Relaxed surfaces of Mg2TaSbLa2Sr2O12 (R3)

Miller indices refer to the conventional cell with roughly a = 5.7 Å, c = 27.4 Å. A slab's termination, or an adsorbate's site, needn't be the most stable one. Unless it was free, the lattice is the bulk crystal's, which may come from another functional.

A (0001) slab (8 La, 8 Mg, 48 O, 4 Sb, 8 Sr and 4 Ta atoms), relaxed in r2SCAN with the first 42 atoms held:
80
Lattice="5.6576 0 0 0 9.7993 0 0 0 33.8786" pbc="T T F"
Mg 2.829 1.633 12.373
Mg 0 6.533 12.373
Sr 0 3.266 13.493
Sr 2.829 8.166 13.493
O 1.546 0.517 13.551
O 4.437 1.08 13.551
O 2.504 3.302 13.551
O 4.375 5.417 13.551
O 1.608 5.98 13.551
O 5.332 8.202 13.551
Sb 0 0 14.658
Sb 2.829 4.9 14.658
O 0.404 1.579 15.796
La 2.829 1.633 15.754
O 3.995 3.76 15.796
O 1.259 4.46 15.796
La 0 6.533 15.754
O 3.233 6.479 15.796
O 1.166 8.66 15.796
O 4.088 9.359 15.796
Mg 0 3.266 16.939
Mg 2.829 8.166 16.939
Sr 0 0 18.071
O 2.516 0.034 18.102
O 4.37 2.162 18.102
O 1.6 2.703 18.102
Sr 2.829 4.9 18.071
O 5.345 4.934 18.102
O 1.541 7.062 18.102
O 4.429 7.603 18.102
Ta 2.829 1.633 19.196
Ta 0 6.533 19.196
La 0 3.266 20.345
La 2.829 8.166 20.345
O 3.999 0.486 20.351
O 1.25 1.194 20.351
O 3.237 3.22 20.351
O 1.17 5.385 20.351
O 4.079 6.093 20.351
O 0.409 8.12 20.351
Mg 0 0 21.492
Mg 2.829 4.9 21.492
Mg 0.073 9.763 8.2
O 1.792 9.353 8.784
O 4.512 8.551 8.91
O 5.302 1.609 8.953
O 1.587 3.762 9.126
O 4.401 4.344 9.12
Sr 0.012 6.384 9.131
O 2.414 6.539 9.114
Sr 2.858 1.751 9.223
Ta 0.006 3.272 10.018
Ta 2.855 8.145 9.952
La 2.846 4.892 11.002
O 4.039 7.078 11.19
O 1.26 7.82 11.19
O 3.255 9.774 11.176
La 5.631 0.021 11.335
O 1.154 2.058 11.258
O 4.094 2.755 11.254
O 0.394 4.842 11.254
Sr 2.84 1.658 22.448
O 2.512 6.588 22.645
O 1.507 3.709 22.748
Sr 5.639 6.477 22.676
O 4.353 8.738 22.667
O 1.602 9.288 22.711
O 5.288 1.633 22.842
O 4.393 4.308 22.783
Sb 2.828 8.191 23.821
Sb 5.62 3.235 23.97
La 2.794 5.13 24.708
La 5.631 9.522 24.674
O 4.092 7.12 24.823
O 1.294 7.656 24.873
O 3.251 0.007 24.981
O 0.522 4.771 24.986
O 3.926 3.008 25.082
O 0.925 1.907 25.176
Mg 2.731 1.685 25.615

A (0001) slab (4 La, 4 Mg, 24 O, 2 Sb, 4 Sr and 2 Ta atoms), relaxed in r2SCAN with the first 20 atoms held:
40
Lattice="5.6576 0 0 -2.8288 4.8996 0 0 0 32.7352" pbc="T T F"
Mg 2.829 1.633 12.373
Sr 0 3.266 13.493
O 1.546 0.517 13.551
O 4.437 1.08 13.551
O 2.504 3.302 13.551
Sb 0 0 14.658
O 0.404 1.579 15.796
La 2.829 1.633 15.754
O -1.663 3.76 15.796
O 1.259 4.46 15.796
Mg 0 3.266 16.939
Sr 0 0 18.071
O 2.516 0.034 18.102
O 4.37 2.162 18.102
O 1.6 2.703 18.102
Ta 2.829 1.633 19.196
La 0 3.266 20.345
O 3.999 0.486 20.351
O 1.25 1.194 20.351
O 3.237 3.22 20.351
Mg 0 0 8.029
O -0.37 1.632 8.972
O 1.601 3.763 8.972
O -1.23 4.404 8.972
Sr 2.829 1.633 9.198
Ta 0 3.266 9.978
O 1.178 2.129 11.177
O -1.574 2.815 11.177
O 0.396 4.855 11.177
La 0 0 11.367
Mg 0 0 21.491
O -0.344 1.69 22.61
O 1.537 3.757 22.61
O -1.193 4.352 22.61
Sr 2.829 1.633 22.807
Sb 0 3.266 23.809
La 0 0 24.756
O 1.116 2.025 24.826
O -1.633 2.92 24.826
O 0.517 4.854 24.826

A (01-18) slab (8 La, 8 Mg, 48 O, 4 Sb, 8 Sr and 4 Ta atoms), relaxed in r2SCAN with the first 32 atoms held:
80
Lattice="5.6576 0 0 0 15.9334 0 0 0 26.5502" pbc="T T F"
Sr 2.829 1.78 11.838
O 5.345 1.826 11.844
Ta 0 3.764 11.826
La 2.829 5.76 11.833
Mg 0 7.756 11.839
Sr 2.829 9.736 11.822
O 5.332 9.799 11.85
Sb 0 11.743 11.844
La 2.829 13.709 11.807
Mg 0 15.727 11.844
O 0.409 5.726 11.865
O 0.404 13.689 11.872
O 4.079 4.064 13.024
O 4.088 12.033 13.028
O 1.608 7.977 13.122
O 1.6 15.93 13.12
O 1.17 3.484 13.43
O 4.375 7.515 13.444
O 1.166 11.459 13.428
O 4.37 15.487 13.43
La 0 1.742 14.637
Mg 2.829 3.738 14.643
Sr 0 5.718 14.627
Sb 2.829 7.725 14.648
La 0 9.691 14.611
Mg 2.829 11.709 14.649
Sr 0 13.696 14.642
O 2.516 13.741 14.648
Ta 2.829 15.679 14.63
O 3.237 1.708 14.669
O 2.504 5.781 14.654
O 3.233 9.671 14.677
O 4.568 15.719 7.923
O 0.92 3.6 8.032
O 4.597 7.749 7.99
O 0.9 11.561 8.032
Sr 0.137 5.748 8.934
Sr 0.085 13.698 8.906
O 3.101 1.782 9.046
La 0.001 1.936 8.958
Mg 2.645 3.788 9.049
O 2.681 5.855 8.979
O 3.068 9.735 9.012
La 0.021 9.891 9.001
Mg 2.625 11.732 9.04
O 2.676 13.805 8.987
Ta 3.085 7.762 9.097
Sb 3.043 15.736 9.066
O 1.263 15.922 9.915
O 1.247 7.959 9.978
O 4.484 3.972 10.219
O 4.456 11.959 10.252
O 1.628 3.652 10.744
O 3.99 7.578 10.711
O 1.614 11.591 10.742
O 3.98 15.531 10.734
O 1.209 0.005 15.739
O 4.546 3.81 15.698
O 1.222 7.987 15.744
O 4.543 11.757 15.722
O 4.023 7.522 16.248
O 3.997 15.484 16.266
O 1.585 3.572 16.515
O 1.606 11.551 16.455
Ta 5.43 11.676 17.343
O 5.453 1.754 17.443
Sb 5.461 3.716 17.378
Mg 0.213 7.719 17.444
O 0.155 13.599 17.45
Mg 0.186 15.668 17.432
Sr 2.839 1.608 17.544
O 0.152 5.648 17.467
La 2.741 5.791 17.519
Sr 2.816 9.599 17.534
O 5.506 9.728 17.496
La 2.692 13.754 17.501
O 1.947 7.553 18.441
O 3.909 11.819 18.448
O 1.918 15.524 18.441
O 3.928 3.845 18.514

A (11-20) slab (8 La, 8 Mg, 48 O, 4 Sb, 8 Sr and 4 Ta atoms), relaxed in r2SCAN with the first 32 atoms held:
80
Lattice="9.6866 0 0 -3.3044 9.2253 0 0 0 26.6731" pbc="T T F"
O 4.848 3.435 11.624
O -1.639 8.049 11.611
La 3.176 1.138 11.936
Ta 6.417 2.299 11.936
Sr -0.054 3.45 11.936
Mg 3.191 4.613 11.936
La 6.397 5.761 11.936
Sb -0.058 6.919 11.936
Sr 3.155 8.069 11.936
Mg 6.376 9.223 11.936
O 8.04 1.194 12.345
O 1.546 5.815 12.34
O 7.118 3.768 13.106
O 0.629 8.375 13.102
O 2.517 3.104 13.196
O 5.704 7.715 13.187
O 0.916 0.916 13.544
O 5.565 1.431 13.478
O 4.096 5.535 13.536
O -0.926 6.058 13.482
O 0.013 3.436 14.44
O 3.195 8.048 14.453
Mg 4.843 0 14.765
La 8.049 1.148 14.765
Sb 1.594 2.306 14.765
Sr 4.807 3.457 14.765
Mg 8.028 4.61 14.765
La 1.524 5.75 14.765
Ta 4.765 6.911 14.765
Sr -1.706 8.063 14.765
O 3.198 1.203 15.169
O 6.388 5.807 15.174
O 0.649 0.853 8.036
O 6.013 1.482 8.092
O 3.824 5.442 8.07
O -0.534 6.108 8.078
O 0 3.404 8.846
O 3.17 7.978 8.842
La 7.937 1.145 8.941
La 1.392 5.756 8.878
Mg 4.978 0.107 9.135
Sr 4.844 3.347 9.053
Sr -1.7 7.983 9.077
Sb 1.464 2.154 9.174
Mg -1.548 4.738 9.155
Ta 4.608 6.725 9.195
O 3.189 1.17 9.292
O 6.365 5.798 9.287
O 2.38 3.684 10.04
O 5.535 8.32 10.08
O 7.295 3.127 10.313
O 0.821 7.713 10.319
O 5.636 0.899 10.828
O 4.029 6.04 10.813
O 0.886 1.448 10.858
O -0.871 5.504 10.852
O 2.353 3.793 15.82
O 0.751 7.712 15.845
O 5.526 8.415 15.819
O 7.266 3.131 15.887
O 0.71 1.478 16.359
O 3.935 6.058 16.361
O 5.647 0.964 16.592
O -0.839 5.564 16.623
O -1.628 8.059 17.445
Ta 6.62 2.489 17.514
O 4.882 3.454 17.48
Sb 0.083 7.063 17.533
La 3.219 1.257 17.614
Mg 3.072 4.474 17.558
La 6.358 5.875 17.629
Mg 6.235 9.108 17.554
Sr 3.236 8.095 17.781
O 8.011 1.209 17.886
Sr 0.094 3.481 17.859
O 1.527 5.806 17.886
O 2.295 2.932 18.571
O 7.353 3.837 18.614
O 5.448 7.564 18.554
O 0.836 8.427 18.646

A (10-11) slab (6 La, 6 Mg, 36 O, 3 Sb, 6 Sr and 3 Ta atoms), relaxed in r2SCAN with the first 24 atoms held:
60
Lattice="5.6576 0 0 -2.8288 9.2644 0 0 0 29.7361" pbc="T T F"
Sb 2.829 2.531 12.038
O 1.259 3.728 12.27
La 0 8.416 12.643
O -2.42 8.431 12.687
O 3.995 3.851 12.959
Mg 0 5.064 13.243
O 1.6 6.308 13.593
O 2.504 1.723 13.805
Sr 0 1.671 13.851
O -1.288 6.403 14.125
Ta 2.829 7.573 14.453
O 1.25 8.788 14.682
O 0.404 4.236 15.106
La 2.829 4.185 15.06
O -1.659 8.913 15.379
Mg 2.829 0.857 15.656
O 4.437 2.114 15.993
O 2.516 6.778 16.22
Sr 0 6.754 16.259
O 1.546 2.214 16.547
Sb 0 3.395 16.861
O 4.088 4.592 17.093
La 0 0.016 17.466
O 3.237 0.03 17.51
O 0.235 7.887 8.003
La 2.535 7.932 8.184
O 1.575 2.904 8.273
Mg 2.803 4.314 8.661
O -1.155 5.312 8.704
O 5.264 0.759 8.98
Sr 2.723 0.862 9.045
O 1.642 5.79 9.171
Ta -0.102 6.664 9.571
La 0.141 3.101 9.919
O -1.674 7.846 9.979
O 3.327 3.364 10.32
O 1.15 8.029 10.563
Mg 5.587 0.003 10.911
O 1.578 1.246 11.175
O -0.297 5.958 11.379
Sr 2.808 5.897 11.458
O 4.302 1.257 11.815
O 1.197 4.69 17.784
Mg 2.855 5.964 17.998
O -1.268 7.269 18.404
Sr 2.816 2.525 18.571
O -0.35 2.578 18.621
O 1.512 7.185 18.944
Ta 0.043 8.524 19.375
O 1.334 0.452 19.659
La 0.063 5.267 19.775
O 3.277 5.112 19.884
O 4.226 0.388 20.181
Mg -0.026 1.822 20.398
O 1.497 3.155 20.782
O -0.296 7.33 20.889
Sr 2.881 7.603 20.976
O 4.559 3.232 21.537
Sb 2.927 4.144 21.52
O 2.367 5.592 22.521

A (10-17) slab (8 La, 8 Mg, 48 O, 4 Sb, 8 Sr and 4 Ta atoms), relaxed in r2SCAN with the first 30 atoms held:
80
Lattice="5.6576 0 0 -2.8288 14.6241 0 0 0 27.6182" pbc="T T F"
O -0.312 7.952 11.589
Sr 2.829 7.959 11.635
O 1.546 0.906 11.79
Mg 0 13.922 12.015
O 1.25 12.278 12.163
La 0 5.237 12.428
O 3.233 5.305 12.428
O -1.659 12.831 12.604
Ta 2.829 11.214 12.792
O 1.6 9.695 12.98
O -0.325 2.559 13.109
Sr 2.829 2.55 13.177
O -1.288 10.118 13.317
Mg 0 8.53 13.538
O 1.259 6.884 13.688
La 2.829 14.484 13.931
O 0.409 14.524 13.955
O 3.995 7.431 14.124
Sb 2.829 5.831 14.302
O 1.608 4.296 14.494
O 2.516 11.782 14.645
Sr 0 11.789 14.69
O 4.375 4.736 14.846
Mg 0 3.129 15.071
O 1.25 1.484 15.218
O 0.404 9.136 15.484
La 2.829 9.067 15.483
O 3.999 2.037 15.66
Ta 2.829 0.42 15.847
O -1.229 13.525 16.035
O 0.362 14.376 7.546
O 0.394 6.637 7.888
La 2.725 6.459 8.144
O -1.625 11.685 8.121
Sb -0.074 12.719 8.304
O 2.614 4.252 8.434
Sr 0.074 4.156 8.779
O 1.346 11.62 8.891
O -1.624 8.478 9.029
Mg 2.833 10.161 9.008
O 0.429 1.563 9.329
La 2.751 1.443 9.442
O 1.251 8.944 9.55
Ta -0.042 7.471 9.629
O 4.388 5.916 9.95
O -0.416 13.504 10.023
O 1.516 6.266 10.239
Sr 2.8 13.282 10.235
O 4.117 3.084 10.594
Mg 2.85 4.677 10.565
O 3.293 10.738 10.851
O 1.199 3.574 11.013
La 0.034 10.501 11.093
O 4.378 0.486 11.289
Sb -0.004 2 11.255
O 2.509 6.392 16.134
O 1.573 13.967 16.321
Sr 0.004 6.465 16.391
O -1.517 10.723 16.636
Mg 2.862 12.387 16.637
O 0.422 3.643 16.969
La 2.922 3.691 17.072
O 1.261 11.19 17.078
Sb 0.026 9.655 17.418
O -1.352 8.232 17.523
O 2.409 1.006 17.646
O 1.613 8.54 17.835
Mg 2.837 6.851 18.07
Sr 5.523 0.677 18.238
O 4.273 5.372 18.219
La -0.067 12.922 18.543
O 1.395 5.523 18.636
O -2.373 12.818 18.585
Ta 0.104 4.122 18.735
O 4.223 2.835 18.918
Sr 2.891 10.43 19.007
O -0.277 10.462 19.177
Mg 2.821 1.637 19.544
O 1.229 2.788 19.52
O 0.734 14.515 19.809

A (10-14) slab (6 La, 6 Mg, 36 O, 3 Sb, 6 Sr and 3 Ta atoms), relaxed in r2SCAN with the first 20 atoms held:
60
Lattice="5.6576 0 0 0 11.2178 0 0 0 25.9186" pbc="T T F"
O 5.332 5.491 11.803
O 5.345 11.094 11.81
La 0 2.671 11.859
O 3.237 2.703 11.893
Sr 2.829 5.465 11.866
La 0 8.254 11.877
O 3.233 8.319 11.896
Sr 2.829 11.089 11.855
O 1.25 3.883 13.54
O 1.259 9.495 13.538
O 1.6 1.175 13.623
O 1.608 6.785 13.609
Mg 0 5.505 13.846
Sb 2.829 8.315 13.843
Mg 0 11.12 13.842
Ta 2.829 2.688 13.856
O 4.37 1.49 14.063
O 3.999 4.295 14.116
O 4.375 7.113 14.067
O 3.995 9.903 14.107
O 2.576 2.968 7.688
O 2.57 8.582 7.686
O 0.329 5.475 7.847
O 0.37 11.087 7.844
Sr 0.12 2.535 8.011
La 2.736 5.128 8.03
Sr 0.104 8.186 8.004
La 2.701 10.752 8.041
O 4.066 1.007 9.513
O 4.046 6.611 9.504
O 4.453 3.898 9.6
O 4.448 9.508 9.628
Mg 2.856 2.61 9.875
Sb 5.622 5.465 9.852
Mg 2.855 8.219 9.864
Ta 5.611 11.06 9.896
O 1.176 1.427 10.004
O 1.539 4.26 10.005
O 1.156 7.055 9.99
O 1.54 9.859 10.001
O 2.546 2.658 15.767
O 0.355 5.5 15.828
O 2.528 8.317 15.774
O 0.333 11.095 15.809
Sr 0.005 2.692 16.001
Sr 0.002 8.361 16.004
La 2.9 5.534 16.083
La 2.813 11.116 16.067
O 4.248 1.23 17.576
O 4.269 4.174 17.556
O 4.254 6.845 17.556
O 4.275 9.783 17.617
Ta 0.098 5.515 17.686
Sb 0.043 11.127 17.741
Mg 2.811 2.722 17.812
Mg 2.813 8.309 17.82
O 1.367 1.293 17.894
O 1.419 4.168 17.908
O 1.378 6.898 17.924
O 1.428 9.792 17.889
